Relaxed structures from a DFT study of the reaction N-InMe2* + NH3 + NH3 → N-InMe(NH2)* + CH4 + NH3 (co-reactant's ligand exchange; following N-H* + InMe3 → N-InMe2* + CH4; the grafted In is bonded to one N and two NH2 of the surface) on β-Si3N4(0001) with 6.0 NH2 and 6.0 NH per nm²

They can include metastable forms and reference structures, such as a clean host or a free molecule. Learned potentials proposed many of the starting structures, and made any amorphous part.

A slab (C2H56InN71Si45), relaxed in r2SCAN+rVV10 with the first 60 atoms held:
175
Lattice="13.1581 0 0 -6.5791 11.3953 0 0 0 25" pbc="T T F"
H 10.907 0.976 6
H 6.859 1.361 6
H 1.971 1.461 6
H 4.328 4.775 6
H 0.28 5.159 6
H 8.55 5.26 6
H -2.251 8.573 6
H 6.859 8.958 6
H 1.971 9.058 6
H 4.546 1.866 6.36
H -0.657 2.727 6.36
H 9.268 3.005 6.359
H -2.033 5.664 6.36
H 5.922 6.525 6.36
H 2.69 6.803 6.359
H 4.546 9.463 6.36
H -0.657 10.323 6.36
H -3.89 10.602 6.359
N 8.772 0 7.197
Si 10.487 0.212 7.197
Si 7.731 1.378 7.197
Si 1.52 2.207 7.197
N -0.203 2.392 7.197
N 4.609 2.426 7.197
N 8.752 2.779 7.197
N 2.193 3.798 7.197
Si 3.908 4.011 7.197
Si 1.152 5.177 7.197
Si 8.099 6.006 7.197
N -1.97 6.225 7.197
N 6.376 6.19 7.197
N 2.173 6.577 7.197
N -4.386 7.597 7.197
Si -2.672 7.809 7.197
Si 7.731 8.975 7.197
Si 1.52 9.804 7.197
N -0.203 9.989 7.197
N 4.609 10.023 7.197
N -4.406 10.375 7.197
N 4.386 0 8.649
N 10.985 1.02 8.649
N 1.97 1.372 8.649
N 6.782 1.406 8.649
Si 5.059 1.591 8.649
Si -1.152 2.42 8.649
Si 9.251 3.586 8.649
N -2.193 3.798 8.649
N 4.406 4.818 8.649
N 0.203 5.205 8.649
N 8.549 5.171 8.649
Si -1.52 5.39 8.649
Si 5.427 6.218 8.649
Si 2.672 7.384 8.649
N 4.386 7.597 8.649
N -2.173 8.617 8.649
N 1.97 8.969 8.649
N 6.782 9.003 8.649
Si 5.059 9.188 8.649
Si -1.152 10.017 8.649
Si -3.908 11.183 8.649
N 8.774 -0.001 10.128
Si 10.5 0.194 10.102
Si 7.743 1.391 10.103
Si 1.505 2.21 10.098
N -0.217 2.399 10.089
N 4.617 2.412 10.09
N 8.757 2.798 10.094
N 2.193 3.8 10.131
Si 3.915 3.997 10.098
Si 1.159 5.19 10.1
Si 8.086 6.009 10.103
N -1.964 6.215 10.094
N 6.362 6.192 10.096
N 2.184 6.589 10.093
N -4.39 7.602 10.14
Si -2.668 7.8 10.103
Si 7.725 8.989 10.112
Si 1.511 9.805 10.098
N -0.215 9.983 10.092
N 4.618 10.001 10.114
N -4.402 10.387 10.091
N 10.989 1.01 11.544
N 1.952 1.374 11.548
Si 5.084 1.578 11.54
Si -1.168 2.411 11.545
Si 2.677 7.397 11.55
Si -3.899 11.204 11.538
N 6.801 1.423 11.56
Si 9.248 3.606 11.555
N -2.191 3.806 11.641
N 4.419 4.792 11.552
N 0.217 5.234 11.556
N 8.53 5.182 11.562
Si -1.505 5.391 11.555
Si 5.413 6.209 11.553
N -2.164 8.596 11.562
N 1.952 8.967 11.553
N 6.792 9.026 11.584
Si 5.055 9.208 11.628
Si -1.156 10.002 11.552
N -2.183 11.39 11.626
N 4.389 7.594 11.654
N -0.148 2.449 12.916
N 4.543 2.419 12.917
N 8.772 2.732 12.937
N -2.025 6.249 12.941
N 6.422 6.228 12.937
N 2.202 6.509 12.939
N -0.148 10.036 12.933
N -4.364 10.331 12.925
Si 10.505 0.205 13.012
Si 7.735 1.376 13.026
Si 1.539 2.21 13.007
Si 3.9 3.994 13
Si 1.15 5.158 13.013
Si 8.115 6.013 13.026
Si -2.679 7.826 13.027
Si 7.752 8.987 13.018
Si 1.551 9.832 12.996
N 4.546 10.026 13.019
N 8.785 0.011 13.177
N 2.195 3.796 13.172
N -4.39 7.604 13.203
H 4.11 1.792 13.595
H 9.556 2.644 13.586
H -0.475 3.143 13.588
H -2.438 5.614 13.622
H 2.988 6.404 13.583
H -3.599 10.278 13.597
H -0.496 10.695 13.626
H 6.001 6.77 13.684
H 1.721 7.929 14.289
N 10.956 1.201 14.366
N 2.1 1.381 14.416
H 11.939 1.442 14.37
H 6.011 2.069 14.408
N 4.363 4.85 14.408
N 0.15 5.1 14.422
N 8.656 5.175 14.439
N -2.23 8.725 14.437
N 1.977 8.906 14.434
H 1.853 0.411 14.535
N 6.758 1.384 14.461
H 8.346 4.219 14.55
H -0.522 5.845 14.544
N 6.841 9.141 14.516
H 5.346 4.994 14.579
H -1.247 8.913 14.586
H 6.698 10.124 14.727
In 4.241 9.083 14.965
H 10.718 0.742 15.235
H 1.433 9.273 15.227
H 7.353 1.632 15.256
H 2.03 1.9 15.279
H 3.882 4.596 15.258
H 0.647 4.909 15.28
H 8.55 5.702 15.296
H -2.662 8.382 15.284
H 7.337 8.722 15.295
H 5.565 6.695 15.762
H 9.685 2.521 15.88
H -0.035 11.123 15.853
C 4.758 7.315 16.146
H 3.898 6.682 16.362
H 2.999 11.15 16.418
N 0.123 10.309 16.452
N 8.945 2.503 16.579
C 3.853 10.5 16.632
H -0.774 10.064 16.856
H 8.886 3.436 16.971
H 4.696 11.116 16.959
H 5.093 7.769 17.083
H 0.711 10.623 17.216
H 9.277 1.896 17.32
H 3.572 9.859 17.474

A slab (C2H56InN71Si45), relaxed in r2SCAN+rVV10 with the first 60 atoms held:
175
Lattice="13.1581 0 0 -6.5791 11.3953 0 0 0 25" pbc="T T F"
H 10.907 0.976 6
H 6.859 1.361 6
H 1.971 1.461 6
H 4.328 4.775 6
H 0.28 5.159 6
H 8.55 5.26 6
H -2.251 8.573 6
H 6.859 8.958 6
H 1.971 9.058 6
H 4.546 1.866 6.36
H -0.657 2.727 6.36
H 9.268 3.005 6.359
H -2.033 5.664 6.36
H 5.922 6.525 6.36
H 2.69 6.803 6.359
H 4.546 9.463 6.36
H -0.657 10.323 6.36
H -3.89 10.602 6.359
N 8.772 0 7.197
Si 10.487 0.212 7.197
Si 7.731 1.378 7.197
Si 1.52 2.207 7.197
N -0.203 2.392 7.197
N 4.609 2.426 7.197
N 8.752 2.779 7.197
N 2.193 3.798 7.197
Si 3.908 4.011 7.197
Si 1.152 5.177 7.197
Si 8.099 6.006 7.197
N -1.97 6.225 7.197
N 6.376 6.19 7.197
N 2.173 6.577 7.197
N -4.386 7.597 7.197
Si -2.672 7.809 7.197
Si 7.731 8.975 7.197
Si 1.52 9.804 7.197
N -0.203 9.989 7.197
N 4.609 10.023 7.197
N -4.406 10.375 7.197
N 4.386 0 8.649
N 10.985 1.02 8.649
N 1.97 1.372 8.649
N 6.782 1.406 8.649
Si 5.059 1.591 8.649
Si -1.152 2.42 8.649
Si 9.251 3.586 8.649
N -2.193 3.798 8.649
N 4.406 4.818 8.649
N 0.203 5.205 8.649
N 8.549 5.171 8.649
Si -1.52 5.39 8.649
Si 5.427 6.218 8.649
Si 2.672 7.384 8.649
N 4.386 7.597 8.649
N -2.173 8.617 8.649
N 1.97 8.969 8.649
N 6.782 9.003 8.649
Si 5.059 9.188 8.649
Si -1.152 10.017 8.649
Si -3.908 11.183 8.649
Si 10.499 0.194 10.101
Si 7.744 1.39 10.099
Si 1.504 2.21 10.098
N -0.217 2.399 10.09
N 4.614 2.412 10.088
N 8.757 2.798 10.094
N 2.193 3.8 10.131
Si 3.914 3.998 10.097
Si 1.159 5.191 10.102
Si 8.086 6.009 10.102
N -1.964 6.214 10.094
N 6.361 6.193 10.097
N 2.184 6.59 10.096
N -4.389 7.602 10.139
Si -2.667 7.8 10.104
Si 7.725 8.989 10.112
Si 1.511 9.805 10.099
N -0.215 9.98 10.093
N 4.62 10.002 10.113
N -4.402 10.387 10.092
N 2.195 11.394 10.126
N 10.982 1.014 11.54
N 1.952 1.373 11.549
N 6.798 1.421 11.549
Si 5.082 1.575 11.536
Si -1.169 2.411 11.546
Si -3.899 11.204 11.54
Si 9.245 3.605 11.557
N -2.193 3.805 11.644
N 4.415 4.795 11.55
N 0.217 5.233 11.558
N 8.529 5.182 11.562
Si -1.505 5.39 11.556
Si 5.412 6.21 11.554
Si 2.677 7.399 11.555
N -2.163 8.595 11.563
N 1.955 8.969 11.557
N 6.793 9.023 11.583
Si 5.057 9.212 11.628
Si -1.153 9.998 11.555
N -2.182 11.386 11.627
N 4.389 7.598 11.658
N -0.152 2.44 12.92
N 4.542 2.42 12.907
N 8.758 2.736 12.941
N -2.024 6.248 12.942
N 6.422 6.226 12.938
N 2.196 6.518 12.947
N -0.146 10.026 12.939
N -4.367 10.332 12.929
Si 10.5 0.21 13.008
Si 7.725 1.372 13.014
Si 1.537 2.21 13.008
Si 3.897 3.992 12.995
Si 1.149 5.162 13.016
Si 8.116 6.013 13.024
Si -2.678 7.824 13.027
Si 7.753 8.985 13.015
Si 1.555 9.831 13.002
N 4.559 10.04 13.018
N 8.78 0.015 13.169
N 2.191 3.798 13.171
N -4.389 7.603 13.202
H 4.13 1.793 13.597
H 9.55 2.625 13.579
H -0.481 3.134 13.592
H -2.436 5.612 13.623
H 2.978 6.42 13.596
H -3.602 10.277 13.601
H -0.476 10.721 13.609
H 5.997 6.758 13.69
N 10.909 1.223 14.364
N 6.716 1.334 14.42
N 2.099 1.385 14.42
H 11.893 1.456 14.413
H 6.025 2.075 14.447
N 4.37 4.831 14.406
N 0.148 5.097 14.425
N 8.661 5.172 14.432
H 1.741 7.974 14.383
N -2.226 8.726 14.435
H 1.848 0.416 14.541
H 8.378 4.205 14.515
N 2.011 8.954 14.463
N 6.845 9.128 14.521
H 5.352 4.983 14.572
H -0.522 5.842 14.554
H -1.242 8.926 14.553
H 6.734 10.11 14.755
In 4.306 9.091 14.969
H 10.633 0.771 15.225
H 7.277 1.359 15.269
H 2.024 1.907 15.281
H 3.888 4.591 15.258
H 0.644 4.894 15.282
H 8.569 5.677 15.303
H -2.632 8.376 15.292
H 7.338 8.681 15.287
H 1.512 9.372 15.262
H 5.51 6.652 15.796
H 9.393 2.322 16.007
C 4.679 7.27 16.13
H -0.37 10.885 16.058
H 3.798 6.641 16.246
N 0.36 10.429 16.598
C 4.24 10.522 16.664
H 3.341 11.144 16.666
H 5.115 11.176 16.741
N 8.752 2.135 16.775
H 0.971 11.181 16.907
H 8.294 3.014 16.994
H 4.938 7.686 17.108
H -0.07 10.036 17.427
H 9.334 1.905 17.574
H 4.207 9.91 17.569

A slab (C2H56InN71Si45), relaxed in r2SCAN+rVV10 with the first 60 atoms held:
175
Lattice="13.1581 0 0 -6.5791 11.3953 0 0 0 25" pbc="T T F"
H 10.907 0.976 6
H 6.859 1.361 6
H 1.971 1.461 6
H 4.328 4.775 6
H 0.28 5.159 6
H 8.55 5.26 6
H -2.251 8.573 6
H 6.859 8.958 6
H 1.971 9.058 6
H 4.546 1.866 6.36
H -0.657 2.727 6.36
H 9.268 3.005 6.359
H -2.033 5.664 6.36
H 5.922 6.525 6.36
H 2.69 6.803 6.359
H 4.546 9.463 6.36
H -0.657 10.323 6.36
H -3.89 10.602 6.359
N 8.772 0 7.197
Si 10.487 0.212 7.197
Si 7.731 1.378 7.197
Si 1.52 2.207 7.197
N -0.203 2.392 7.197
N 4.609 2.426 7.197
N 8.752 2.779 7.197
N 2.193 3.798 7.197
Si 3.908 4.011 7.197
Si 1.152 5.177 7.197
Si 8.099 6.006 7.197
N -1.97 6.225 7.197
N 6.376 6.19 7.197
N 2.173 6.577 7.197
N -4.386 7.597 7.197
Si -2.672 7.809 7.197
Si 7.731 8.975 7.197
Si 1.52 9.804 7.197
N -0.203 9.989 7.197
N 4.609 10.023 7.197
N -4.406 10.375 7.197
N 4.386 0 8.649
N 10.985 1.02 8.649
N 1.97 1.372 8.649
N 6.782 1.406 8.649
Si 5.059 1.591 8.649
Si -1.152 2.42 8.649
Si 9.251 3.586 8.649
N -2.193 3.798 8.649
N 4.406 4.818 8.649
N 0.203 5.205 8.649
N 8.549 5.171 8.649
Si -1.52 5.39 8.649
Si 5.427 6.218 8.649
Si 2.672 7.384 8.649
N 4.386 7.597 8.649
N -2.173 8.617 8.649
N 1.97 8.969 8.649
N 6.782 9.003 8.649
Si 5.059 9.188 8.649
Si -1.152 10.017 8.649
Si -3.908 11.183 8.649
Si 10.496 0.192 10.097
Si 7.744 1.39 10.098
Si 1.506 2.211 10.098
N -0.217 2.399 10.091
N 4.615 2.413 10.09
N 8.756 2.799 10.094
N 2.192 3.801 10.13
Si 3.913 3.998 10.098
Si 1.157 5.192 10.105
Si 8.085 6.01 10.102
N -1.963 6.212 10.097
N 6.36 6.194 10.098
N 2.183 6.59 10.096
N -4.389 7.602 10.137
Si -2.667 7.798 10.103
Si 7.726 8.99 10.112
Si 1.51 9.806 10.096
N -0.216 9.979 10.092
N 4.621 10.003 10.112
N -4.401 10.388 10.094
N 2.194 11.393 10.118
N 10.971 1.016 11.532
N 1.959 1.378 11.549
N 6.802 1.418 11.547
Si 5.087 1.577 11.54
Si -1.175 2.405 11.54
N 1.962 8.973 11.55
Si -3.897 11.206 11.542
Si 9.238 3.605 11.559
N 4.409 4.8 11.551
N 0.218 5.234 11.566
N 8.529 5.186 11.561
Si -1.505 5.385 11.559
Si 5.41 6.211 11.555
Si 2.678 7.401 11.552
N -2.163 8.593 11.563
N 6.794 9.023 11.583
Si 5.059 9.216 11.628
Si -1.153 9.998 11.554
N -2.18 11.388 11.631
N 10.961 3.801 11.652
N 4.39 7.602 11.66
N -0.148 2.411 12.909
N 4.566 2.435 12.911
N 8.732 2.748 12.946
N -2.035 6.238 12.949
N 6.417 6.219 12.941
N 2.188 6.529 12.942
N -0.144 10.014 12.935
N -4.369 10.336 12.932
Si 10.498 0.218 13.005
Si 7.721 1.373 13.019
Si 1.544 2.209 13.01
Si 3.9 3.996 13.001
Si 1.157 5.166 13.03
Si 8.109 6.013 13.025
Si -2.681 7.822 13.025
Si 7.753 8.986 13.016
Si 1.557 9.833 12.99
N 4.569 10.053 13.016
N 8.779 0.018 13.16
N 2.192 3.797 13.171
N 8.767 7.603 13.198
H 4.205 1.807 13.625
H 9.512 2.663 13.6
H -0.579 2.953 13.647
H -2.519 5.607 13.591
H 2.954 6.458 13.612
H -3.607 10.286 13.607
H -0.481 10.701 13.61
H 5.982 6.729 13.703
N 10.893 1.246 14.352
N 6.727 1.27 14.421
N 2.091 1.396 14.43
N 4.355 4.83 14.42
N 8.67 5.187 14.435
H 1.715 8.004 14.418
N -2.216 8.719 14.434
N 0.258 5.25 14.505
H -0.627 5.741 14.451
H -1.223 8.891 14.525
N 2.019 8.976 14.459
N 6.849 9.128 14.527
H 1.851 0.429 14.581
H 11.879 1.308 14.565
H 8.388 4.224 14.557
H 5.329 4.963 14.634
H 6.105 2.026 14.661
H 6.765 10.11 14.774
In 4.32 9.121 14.972
H 0.172 4.411 15.061
H 7.137 0.82 15.229
H 10.401 0.962 15.188
H 3.815 4.637 15.249
H 1.537 9.434 15.243
H 2.106 1.934 15.284
H 8.608 5.71 15.297
H -2.586 8.33 15.292
H 7.338 8.663 15.285
H 5.531 6.705 15.837
C 4.656 7.285 16.128
H 0.818 6.566 16.208
H 3.802 6.612 16.168
H -0.791 10.384 16.369
C 4.208 10.562 16.648
H 3.269 11.123 16.646
N 0.154 10.159 16.662
H 5.033 11.277 16.697
H 0.179 9.164 16.907
N 0.928 7.165 17.028
H 1.922 7.352 17.116
H 4.837 7.682 17.131
H 0.331 10.678 17.514
H 4.227 9.975 17.57
H 0.675 6.602 17.833

A slab (C2H56InN71Si45), relaxed in r2SCAN+rVV10 with the first 60 atoms held:
175
Lattice="13.1581 0 0 -6.5791 11.3953 0 0 0 25" pbc="T T F"
H 10.907 0.976 6
H 6.859 1.361 6
H 1.971 1.461 6
H 4.328 4.775 6
H 0.28 5.159 6
H 8.55 5.26 6
H -2.251 8.573 6
H 6.859 8.958 6
H 1.971 9.058 6
H 4.546 1.866 6.36
H -0.657 2.727 6.36
H 9.268 3.005 6.359
H -2.033 5.664 6.36
H 5.922 6.525 6.36
H 2.69 6.803 6.359
H 4.546 9.463 6.36
H -0.657 10.323 6.36
H -3.89 10.602 6.359
N 8.772 0 7.197
Si 10.487 0.212 7.197
Si 7.731 1.378 7.197
Si 1.52 2.207 7.197
N -0.203 2.392 7.197
N 4.609 2.426 7.197
N 8.752 2.779 7.197
N 2.193 3.798 7.197
Si 3.908 4.011 7.197
Si 1.152 5.177 7.197
Si 8.099 6.006 7.197
N -1.97 6.225 7.197
N 6.376 6.19 7.197
N 2.173 6.577 7.197
N -4.386 7.597 7.197
Si -2.672 7.809 7.197
Si 7.731 8.975 7.197
Si 1.52 9.804 7.197
N -0.203 9.989 7.197
N 4.609 10.023 7.197
N -4.406 10.375 7.197
N 4.386 0 8.649
N 10.985 1.02 8.649
N 1.97 1.372 8.649
N 6.782 1.406 8.649
Si 5.059 1.591 8.649
Si -1.152 2.42 8.649
Si 9.251 3.586 8.649
N -2.193 3.798 8.649
N 4.406 4.818 8.649
N 0.203 5.205 8.649
N 8.549 5.171 8.649
Si -1.52 5.39 8.649
Si 5.427 6.218 8.649
Si 2.672 7.384 8.649
N 4.386 7.597 8.649
N -2.173 8.617 8.649
N 1.97 8.969 8.649
N 6.782 9.003 8.649
Si 5.059 9.188 8.649
Si -1.152 10.017 8.649
Si -3.908 11.183 8.649
Si 10.5 0.193 10.101
Si 7.745 1.389 10.098
Si 1.504 2.21 10.098
N -0.218 2.396 10.09
N 4.617 2.412 10.091
N 8.755 2.798 10.094
N 2.193 3.8 10.13
Si 3.915 3.998 10.098
Si 1.159 5.19 10.101
Si 8.085 6.009 10.103
N -1.964 6.214 10.094
N 6.361 6.194 10.097
N 2.184 6.589 10.094
N -4.39 7.602 10.139
Si -2.668 7.8 10.103
Si 7.725 8.989 10.112
Si 1.511 9.804 10.099
N -0.216 9.981 10.094
N 4.62 10.002 10.114
N -4.401 10.387 10.093
N 2.196 11.393 10.126
N 10.981 1.011 11.541
N 1.957 1.375 11.548
Si 5.086 1.579 11.542
Si -1.171 2.407 11.547
Si -3.897 11.206 11.538
N 6.802 1.417 11.551
Si 9.244 3.606 11.556
N -2.195 3.802 11.641
N 4.416 4.795 11.551
N 0.216 5.231 11.556
N 8.527 5.182 11.562
Si -1.506 5.385 11.553
Si 5.412 6.211 11.554
Si 2.679 7.398 11.55
N -2.164 8.596 11.563
N 1.952 8.967 11.556
N 6.794 9.026 11.584
Si 5.058 9.214 11.63
Si -1.154 10 11.555
N -2.181 11.39 11.632
N 4.39 7.599 11.656
N -0.148 2.44 12.915
N 4.566 2.43 12.92
N 8.754 2.739 12.941
N -2.029 6.241 12.938
N 6.42 6.226 12.94
N 2.203 6.507 12.937
N -0.15 10.025 12.942
N -4.364 10.332 12.926
Si 10.503 0.212 13.016
Si 7.735 1.372 13.01
Si 1.538 2.21 13.006
Si 3.902 3.995 13
Si 1.151 5.156 13.013
Si 8.113 6.011 13.027
Si -2.682 7.816 13.02
Si 7.753 8.987 13.018
Si 1.551 9.825 13.004
N 4.559 10.04 13.02
N 8.779 0.009 13.179
N 2.197 3.795 13.17
N 8.766 7.603 13.198
H 4.17 1.804 13.619
H 9.543 2.633 13.585
H -0.485 3.119 13.597
H -2.453 5.606 13.613
H 2.991 6.403 13.579
H -3.604 10.288 13.602
H -0.487 10.707 13.619
H 5.999 6.77 13.686
N 10.903 1.245 14.347
H 1.768 7.927 14.288
N 6.737 1.333 14.436
N 2.095 1.386 14.421
N 4.358 4.847 14.412
N 0.151 5.104 14.42
N 8.669 5.182 14.433
N -2.22 8.69 14.448
N 2.003 8.911 14.435
H 1.828 0.422 14.548
H 11.883 1.466 14.453
H 8.418 4.209 14.538
H -0.536 5.837 14.528
H -1.229 8.878 14.547
N 6.849 9.137 14.52
H 6.153 2.152 14.561
H 5.334 5.012 14.596
H 6.712 10.118 14.745
In 4.266 9.101 14.971
H 10.52 0.934 15.226
H 7.29 1.162 15.268
H 2.008 1.915 15.277
H 3.852 4.633 15.257
H 0.643 4.93 15.285
H 8.597 5.69 15.303
H -2.574 8.251 15.29
H 7.336 8.701 15.295
H 1.496 9.236 15.277
H 5.114 0.398 15.684
H 5.556 6.689 15.767
H -2.479 10.545 15.781
C 4.746 7.312 16.139
H 3.879 6.681 16.336
N -1.959 11.204 16.354
H 3.151 11.176 16.532
C 4.034 10.539 16.64
H 3.943 0.399 16.822
H 4.901 11.183 16.814
N 0.574 9.582 16.992
H -0.297 10.122 16.98
H 5.069 7.752 17.087
H 0.39 8.721 17.495
H 3.89 9.934 17.54
H 1.246 10.098 17.549

A slab (C2H50InN69Si45), relaxed in r2SCAN+rVV10 with the first 60 atoms held:
167
Lattice="13.1581 0 0 -6.5791 11.3953 0 0 0 25" pbc="T T F"
H 10.907 0.976 6
H 6.859 1.361 6
H 1.971 1.461 6
H 4.328 4.775 6
H 0.28 5.159 6
H 8.55 5.26 6
H -2.251 8.573 6
H 6.859 8.958 6
H 1.971 9.058 6
H 4.546 1.866 6.36
H -0.657 2.727 6.36
H 9.268 3.005 6.359
H -2.033 5.664 6.36
H 5.922 6.525 6.36
H 2.69 6.803 6.359
H 4.546 9.463 6.36
H -0.657 10.323 6.36
H -3.89 10.602 6.359
N 8.772 0 7.197
Si 10.487 0.212 7.197
Si 7.731 1.378 7.197
Si 1.52 2.207 7.197
N -0.203 2.392 7.197
N 4.609 2.426 7.197
N 8.752 2.779 7.197
N 2.193 3.798 7.197
Si 3.908 4.011 7.197
Si 1.152 5.177 7.197
Si 8.099 6.006 7.197
N -1.97 6.225 7.197
N 6.376 6.19 7.197
N 2.173 6.577 7.197
N -4.386 7.597 7.197
Si -2.672 7.809 7.197
Si 7.731 8.975 7.197
Si 1.52 9.804 7.197
N -0.203 9.989 7.197
N 4.609 10.023 7.197
N -4.406 10.375 7.197
N 4.386 0 8.649
N 10.985 1.02 8.649
N 1.97 1.372 8.649
N 6.782 1.406 8.649
Si 5.059 1.591 8.649
Si -1.152 2.42 8.649
Si 9.251 3.586 8.649
N -2.193 3.798 8.649
N 4.406 4.818 8.649
N 0.203 5.205 8.649
N 8.549 5.171 8.649
Si -1.52 5.39 8.649
Si 5.427 6.218 8.649
Si 2.672 7.384 8.649
N 4.386 7.597 8.649
N -2.173 8.617 8.649
N 1.97 8.969 8.649
N 6.782 9.003 8.649
Si 5.059 9.188 8.649
Si -1.152 10.017 8.649
Si -3.908 11.183 8.649
Si 10.499 0.195 10.1
Si 7.744 1.391 10.098
Si 1.504 2.211 10.098
N -0.217 2.399 10.091
N 4.615 2.412 10.088
N 8.756 2.798 10.094
N 2.193 3.801 10.13
Si 3.914 3.998 10.098
Si 1.159 5.191 10.102
Si 8.086 6.01 10.102
N -1.962 6.213 10.095
N 6.361 6.194 10.097
N 2.184 6.592 10.098
N -4.389 7.602 10.136
Si -2.667 7.798 10.102
Si 7.726 8.988 10.109
Si 1.51 9.806 10.097
N -0.215 9.98 10.093
N 4.619 10.002 10.112
N -4.405 10.388 10.093
N 2.195 11.394 10.125
N 10.98 1.017 11.536
N 1.956 1.377 11.55
N 6.797 1.416 11.547
Si 5.08 1.572 11.536
Si -1.168 2.41 11.549
Si -3.905 11.204 11.543
Si 9.245 3.607 11.556
N -2.193 3.805 11.646
N 4.414 4.797 11.55
N 0.22 5.234 11.561
N 8.532 5.184 11.558
Si -1.502 5.388 11.558
Si 5.412 6.212 11.554
Si 2.677 7.4 11.557
N -2.164 8.594 11.561
N 1.957 8.972 11.557
N 6.791 9.018 11.579
Si 5.057 9.215 11.625
Si -1.157 9.998 11.553
N -2.187 11.384 11.629
N 4.389 7.6 11.661
N -0.147 2.434 12.92
N 4.556 2.42 12.911
N 8.741 2.749 12.942
N -2.018 6.249 12.945
N 6.424 6.221 12.936
N -0.15 10.026 12.938
N -4.381 10.333 12.934
Si 10.502 0.22 13.009
Si 7.725 1.38 13.011
Si 1.542 2.214 13.01
Si 3.907 3.99 12.998
Si 1.152 5.164 13.021
Si 8.117 6.007 13.025
N 2.192 6.53 12.955
Si -2.679 7.821 13.024
Si 7.751 8.975 13.009
Si 1.55 9.842 12.991
N 4.567 10.051 13.013
N 8.779 0.021 13.168
N 2.2 3.803 13.172
N -4.388 7.598 13.19
H 4.151 1.796 13.605
H 9.529 2.642 13.588
H -0.488 3.109 13.603
H -2.436 5.613 13.623
H 2.977 6.437 13.602
H -3.612 10.271 13.601
H -0.48 10.731 13.599
H 5.983 6.706 13.71
N 10.877 1.259 14.343
N 6.722 1.289 14.421
N 2.112 1.394 14.42
N 4.394 4.818 14.411
N 0.155 5.094 14.428
N 8.668 5.185 14.436
H 1.747 8.004 14.432
N -2.243 8.735 14.425
H 11.856 1.458 14.49
H -1.266 8.969 14.535
N 2.018 8.985 14.465
N 6.85 9.097 14.531
H 1.861 0.427 14.552
H 6.049 2.031 14.553
H 8.411 4.217 14.558
H 5.379 4.942 14.587
H -0.525 5.828 14.566
H 6.811 10.075 14.809
In 4.388 9.12 14.969
H 10.459 0.954 15.209
H 7.239 1.114 15.273
H 2.053 1.921 15.28
H 3.898 4.594 15.259
H 0.636 4.865 15.286
H 8.631 5.705 15.301
H -2.647 8.406 15.29
H 7.339 8.598 15.267
H 1.576 9.422 15.27
H 3.537 6.645 15.983
H 5.304 6.648 16.016
C 4.416 7.268 16.135
C 4.452 10.576 16.636
H 5.242 11.325 16.552
H 3.507 11.109 16.785
H 4.401 7.646 17.16
H 4.634 10 17.547
